Crystal record: Mg3NCl2I (Pm)

Mg3NCl2I was derived from Zn3PCl2I (Pm; itself a constructed crystal) by replacing P by N, then replacing Zn by Mg.

r2SCAN+rVV10: meta-GGA DFT (our DFT code), gave the structure
HSE06: hybrid DFT (our DFT code), at the r2SCAN+rVV10 geometry
rVV10: plane-wave DFT (our DFT code), relaxed for itself
LDA: plane-wave DFT (VASP), at the r2SCAN+rVV10 geometry

Computing times, on virtual CPUs of a shared AMD EPYC server
Method | k-points | One run
r2SCAN+rVV10 (our DFT code) | 6×10×6 | 2.2 min on 1 CPU
rVV10 (our DFT code) | 6×10×6 | 83 s on 1 CPU
LDA (VASP) | 6×10×6 | not given
r2SCAN (our DFT code) | 6×10×6 | 86 s on 1 CPU
HSE06 (our DFT code) | 6×10×6 | 68 s on 8 CPUs
One run is the wall time to compute the 7-atom cell from scratch, at fixed geometry with those k-points, plus any analysis of its bands, orbitals and charges, which differs between methods.

Spin-orbit coupling is left out of the properties listed below, though the crystal holds I. The formation energy's elemental references include the I2 molecule.

Monoclinic, Pm (No. 6), with a = 6.465 Å, b = 3.744 Å, c = 6.703 Å, β = 92.0°
N 1a (0.129, 0, 0.713)
Cl 1a (0.647, 0, 0.026), 1b (0.113, 1/2, 0.203)
Mg 1a (0.012, 0, 0.982), 1a (0.435, 0, 0.735), 1b (0.063, 1/2, 0.596)
I 1b (0.620, 1/2, 0.496)

At 0 K, r2SCAN+rVV10 finds no imaginary vibration at the zone centre.

Band gap (eV): r2SCAN+rVV10 gives 2.81, HSE06 gives 3.32, rVV10 gives 2.07, LDA gives 2.13
Formation energy (eV/atom): r2SCAN+rVV10 gives −1.478, rVV10 gives −1.410
Volume per atom (Å³): r2SCAN+rVV10 gives 23.17, rVV10 gives 23.71
Harmonic-mean electron mass (m_e): r2SCAN+rVV10 gives 0.325, HSE06 gives 0.320, LDA gives 0.294
Highest TO phonon at Γ (cm⁻¹): r2SCAN+rVV10 gives 633, rVV10 gives 607

In r2SCAN+rVV10 the gap is direct; the valence edge is mainly N p and I p.